Relaxed surfaces of Sc2Mg3Pb3 (P63/mcm)

Miller indices refer to the conventional cell with roughly a = 8.4 Å, c = 6.6 Å. A slab's termination, or an adsorbate's site, needn't be the most stable one. Unless it was free, the lattice is the bulk crystal's, which may come from another functional.

A (0001) slab (12 Mg, 12 Pb and 8 Sc atoms), relaxed in r2SCAN:
32
Lattice="8.3726 0 0 -4.1863 7.2509 0 0 0 28.1178" pbc="T T F"
Sc 4.186 2.417 7.777
Pb 1.523 2.747 8.816
Pb -2.569 4.558 8.816
Pb 1.045 7.196 8.816
Mg 2.3 0.045 9.466
Mg 7.183 1.969 9.466
Mg 3.076 5.236 9.466
Sc 0 4.834 10.532
Sc 4.186 2.417 10.825
Mg 1.139 1.982 12.042
Mg -3.039 5.273 12.042
Mg 1.9 7.247 12.042
Pb -1.566 2.736 12.483
Pb 2.6 4.526 12.483
Pb -1.034 7.24 12.483
Sc 0 4.834 13.989
Sc 4.186 2.417 14.128
Pb 5.22 0.011 15.635
Pb 1.586 2.724 15.635
Pb 5.753 4.515 15.635
Mg 2.286 0.004 16.076
Mg 7.226 1.978 16.076
Mg 3.047 5.269 16.076
Sc 0 4.834 17.293
Sc 4.186 2.417 17.586
Mg 1.111 2.014 18.652
Mg -2.997 5.282 18.652
Mg 1.886 7.206 18.652
Pb 3.141 0.054 19.302
Pb 6.755 2.693 19.302
Pb 2.663 4.503 19.302
Sc 0 4.834 20.341

A (0001) slab (12 Mg, 12 Pb and 8 Sc atoms), relaxed in r2SCAN with the first 16 atoms held:
32
Lattice="8.3726 0 0 -4.1863 7.2509 0 0 0 26.4656" pbc="T T F"
Mg 2.254 0 10.754
Pb 5.204 0 10.754
Mg -1.127 1.952 10.754
Pb 1.584 2.744 10.754
Pb -2.602 4.507 10.754
Mg 3.059 5.299 10.754
Sc 4.186 2.417 12.407
Sc 0 4.834 12.407
Pb 3.169 0 14.059
Mg 6.118 0 14.059
Mg 1.127 1.952 14.059
Pb -1.584 2.744 14.059
Pb 2.602 4.507 14.059
Mg -3.059 5.299 14.059
Sc 4.186 2.417 15.711
Sc 0 4.834 15.711
Pb 3.172 0 7.54
Pb -1.586 2.747 7.54
Pb 2.6 4.504 7.54
Mg 6.163 0 7.766
Mg 1.105 1.913 7.766
Mg -3.082 5.338 7.766
Sc 4.186 2.417 9.001
Sc 0 4.834 9.001
Mg 2.268 0 16.947
Mg -1.134 1.964 16.947
Mg 3.052 5.287 16.947
Pb 5.264 0 17.715
Pb 1.554 2.692 17.715
Pb -2.632 4.559 17.715
Sc 4.186 2.417 18.771
Sc 0 4.834 18.771

A (10-10) slab (12 Mg, 12 Pb and 8 Sc atoms), relaxed in r2SCAN:
32
Lattice="6.6089 0 0 0 8.3726 0 0 0 29.4018" pbc="T T F"
Pb 1.652 4.076 7.532
Mg 4.957 4.207 7.534
Mg 1.652 1.4 9.36
Mg 4.957 6.979 9.389
Pb 4.957 1.597 9.807
Pb 1.652 6.802 9.839
Sc 0 4.208 10.06
Sc 3.304 4.208 10.06
Pb 1.652 2.591 12.035
Pb 4.957 5.76 12.07
Sc 3.314 8.366 12.179
Sc 6.599 8.366 12.179
Mg 4.957 2.92 12.591
Mg 1.652 5.423 12.617
Pb 4.957 1.051 14.704
Mg 1.652 1.805 14.686
Mg 4.957 6.568 14.716
Pb 1.652 7.322 14.698
Mg 4.957 2.95 16.785
Mg 1.652 5.453 16.811
Sc 0.01 0.006 17.223
Sc 3.295 0.006 17.223
Pb 1.652 2.612 17.332
Pb 4.957 5.782 17.366
Sc 0 4.165 19.342
Sc 3.305 4.165 19.342
Pb 4.957 1.571 19.562
Pb 1.652 6.776 19.595
Mg 1.652 1.394 20.012
Mg 4.957 6.972 20.041
Mg 1.652 4.166 21.868
Pb 4.957 4.297 21.87

A (10-12) slab (24 Mg, 24 Pb and 16 Sc atoms), relaxed in r2SCAN with the first 28 atoms held:
64
Lattice="8.3726 0 0 0 15.9367 0 0 0 26.1967" pbc="T T F"
Mg 7.246 5.202 10.785
Mg 5.313 13.171 10.785
Sc 4.186 0.541 11.094
Sc 0 8.51 11.094
Mg 2.254 3.426 11.595
Pb 5.204 3.426 11.595
Mg 1.932 11.394 11.595
Pb 7.355 11.394 11.595
Sc 4.186 6.31 12.096
Sc 0 14.279 12.096
Mg 7.246 1.649 12.404
Mg 5.313 9.618 12.404
Pb 1.584 0.929 12.733
Pb 2.602 8.897 12.733
Pb 6.788 7.293 13.464
Pb 5.771 15.262 13.464
Mg 1.127 6.573 13.792
Mg 3.059 14.541 13.792
Sc 4.186 1.912 14.101
Sc 0 9.88 14.101
Pb 3.169 4.796 14.602
Mg 6.118 4.796 14.602
Pb 1.018 12.765 14.602
Mg 6.44 12.765 14.602
Sc 4.186 7.681 15.103
Sc 0 15.649 15.103
Mg 1.127 3.02 15.411
Mg 3.059 10.988 15.411
Pb 6.663 4.881 7.445
Pb 5.896 12.85 7.445
Pb 3.228 2.002 8.232
Sc 0.062 7.178 8.201
Pb 0.959 9.971 8.232
Sc 4.124 15.146 8.201
Mg 0.845 3.74 8.519
Mg 3.341 11.709 8.519
Mg 6.308 2.295 8.956
Mg 6.251 10.264 8.956
Sc 4.166 4.717 9.093
Sc 0.02 12.685 9.093
Pb 5.763 7.409 9.534
Pb 6.796 15.377 9.534
Mg 1.053 0.718 9.718
Mg 3.134 8.686 9.718
Pb 1.703 5.987 10.329
Pb 2.484 13.955 10.329
Pb 6.67 2.235 15.868
Pb 5.889 10.203 15.868
Mg 7.32 7.505 16.479
Mg 5.239 15.473 16.479
Pb 2.61 0.813 16.663
Pb 1.576 8.781 16.663
Sc 4.206 3.505 17.103
Sc 8.352 11.473 17.103
Mg 2.065 5.927 17.241
Mg 2.122 13.895 17.241
Mg 7.527 4.482 17.678
Mg 5.032 12.45 17.678
Sc 8.31 1.044 17.996
Pb 5.145 6.22 17.965
Sc 4.249 9.013 17.996
Pb 7.414 14.188 17.965
Pb 1.709 3.341 18.751
Pb 2.477 11.309 18.751

A (10-11) slab (18 Mg, 18 Pb and 12 Sc atoms), relaxed in r2SCAN with the first 18 atoms held:
48
Lattice="8.3726 0 0 4.1863 9.8109 0 0 0 29.0198" pbc="T T F"
Pb 5.771 2.234 11.801
Mg 3.059 1.649 12.334
Mg 9.5 6.348 12.522
Pb 6.788 5.763 13.056
Sc 8.373 3.105 13.242
Pb 1.018 0.206 13.649
Mg 6.44 0.206 13.649
Sc 4.186 7.118 14.057
Pb 2.602 4.46 14.243
Mg 5.313 3.875 14.777
Mg 7.246 8.574 14.965
Pb 9.957 7.989 15.498
Sc 8.373 5.331 15.685
Mg 1.932 2.432 16.092
Pb 7.355 2.432 16.092
Sc 4.186 9.344 16.499
Pb 5.771 6.686 16.685
Mg 3.059 6.101 17.219
Pb 6.725 1.118 7.931
Mg 1.008 2.018 8.05
Pb 4.889 5.41 8.466
Sc 4.259 8.391 8.512
Mg 7.421 6.905 8.559
Mg 10.311 5.968 9.084
Pb 6.821 9.722 9.1
Sc 4.285 2.493 9.162
Mg 7.181 3.864 9.641
Mg 9.548 9.245 9.911
Pb 1.603 3.51 10.573
Sc 8.296 0.808 10.851
Pb 11.606 7.758 11.265
Mg 6.197 8.059 11.451
Sc 4.2 4.847 11.58
Pb 2.614 0.399 17.905
Mg 5.307 1.518 17.856
Sc 8.359 7.69 18.118
Pb 9.178 4.704 18.463
Sc 8.445 1.839 18.921
Pb 10.983 9.01 19.151
Mg 5.958 5.213 19.298
Mg 3.139 3.288 19.707
Mg 5.351 8.64 20.127
Mg 10.539 6.532 20.466
Sc 4.02 0.19 20.635
Pb 5.901 2.533 20.719
Pb 7.593 7.001 21.214
Sc 8.354 4.111 21.28
Pb 1.545 1.6 21.613

A (11-22) slab (24 Mg, 24 Pb and 16 Sc atoms), relaxed in r2SCAN with the first 32 atoms held:
64
Lattice="10.6667 0 0 0 14.5018 0 0 0 24.0141" pbc="T T F"
Pb 4.32 7.251 10.044
Mg 9.567 5.299 10.112
Mg 9.567 9.203 10.112
Pb 3.875 2.744 10.395
Pb 3.875 11.758 10.395
Mg 8.935 0 10.61
Sc 0.809 2.417 10.71
Sc 6.142 4.834 10.71
Sc 6.142 9.668 10.71
Sc 0.809 12.085 10.71
Mg 3.349 0 10.81
Pb 8.409 2.744 11.025
Pb 8.409 11.758 11.025
Mg 2.717 5.299 11.309
Mg 2.717 9.203 11.309
Pb 7.965 7.251 11.377
Pb 1.034 0 12.638
Mg 6.281 1.952 12.705
Mg 6.281 12.55 12.705
Pb 0.589 4.507 12.989
Pb 0.589 9.995 12.989
Mg 5.649 7.251 13.204
Sc 2.856 2.417 13.304
Sc 8.19 4.834 13.304
Sc 8.19 9.668 13.304
Sc 2.856 12.085 13.304
Mg 0.063 7.251 13.404
Pb 5.123 4.507 13.619
Pb 5.123 9.995 13.619
Mg 10.098 1.952 13.902
Mg 10.098 12.55 13.902
Pb 4.679 0 13.97
Pb 8.037 0 7.248
Pb 6.937 4.463 7.65
Pb 6.937 10.039 7.65
Mg 2.499 1.789 7.877
Mg 2.499 12.713 7.877
Sc 9.254 2.662 8.121
Sc 9.254 11.84 8.121
Pb 1.033 4.459 8.167
Pb 1.033 10.042 8.167
Sc 4.039 4.833 8.255
Sc 4.039 9.669 8.255
Mg 6.855 7.251 8.427
Pb 0.345 0 8.56
Mg 1.545 7.251 8.773
Mg 6.248 1.784 8.917
Mg 6.248 12.718 8.917
Mg 2.751 5.467 15.097
Mg 2.751 9.034 15.097
Mg 7.453 0 15.241
Pb 8.654 7.251 15.454
Mg 2.143 0 15.588
Sc 4.96 2.418 15.759
Pb 7.966 2.792 15.847
Pb 7.966 11.71 15.847
Sc 4.96 12.084 15.759
Sc 10.411 4.589 15.893
Sc 10.411 9.913 15.893
Mg 6.499 5.462 16.137
Mg 6.499 9.04 16.137
Pb 2.061 2.788 16.364
Pb 2.061 11.714 16.364
Pb 0.961 7.251 16.767
